Relaxed point defects in InBi (P4/nmm)

Each is one defect in a periodic cell, named by the atoms that it adds and removes. Nearby atoms may have rearranged, and its site needn't be the most stable one. Unless it was free, the lattice is the bulk crystal's, which may come from another functional.

One In vacancy (Bi24In23), relaxed in r2SCAN+rVV10:
47
Lattice="9.7254 0 0 0 9.7254 0 0 0 15.4719" pbc="T T T"
In 8.51 6.052 0.007
Bi 1.332 1.244 1.701
Bi 5.963 1.244 1.701
Bi 1.25 6.035 1.843
Bi 6.045 6.035 1.843
Bi 8.51 3.665 3.119
Bi 3.647 3.636 3.184
Bi 8.51 8.529 3.191
Bi 3.647 8.475 3.251
In 3.647 1.221 5.109
In 8.51 1.23 5.059
In 1.194 3.64 5.07
In 6.101 3.64 5.07
In 3.647 6.044 5.119
In 8.51 6.086 5.055
In 1.201 8.512 5.101
In 6.093 8.512 5.101
Bi 1.195 1.227 6.989
Bi 6.1 1.227 6.989
Bi 1.192 6.058 6.975
Bi 6.103 6.058 6.975
Bi 3.647 8.532 8.295
Bi 3.647 3.649 8.384
Bi 8.51 8.519 8.381
Bi 8.51 3.66 8.495
In 3.647 1.198 10.233
In 3.647 6.12 10.209
In 1.254 8.52 10.231
In 6.041 8.52 10.231
In 8.51 1.193 10.313
In 1.251 3.666 10.348
In 6.044 3.666 10.348
In 8.51 6.117 10.357
Bi 1.25 1.179 12.154
Bi 6.045 1.179 12.154
Bi 1.288 6.151 12.175
Bi 6.007 6.151 12.175
Bi 3.647 3.692 13.502
Bi 8.51 3.679 13.544
Bi 8.51 8.499 13.548
Bi 3.647 0.827 15.013
In 3.647 6.388 15.157
In 8.51 1.247 15.397
In 1.265 3.702 15.367
In 6.03 3.702 15.367
In 1.208 8.413 15.391
In 6.087 8.413 15.391
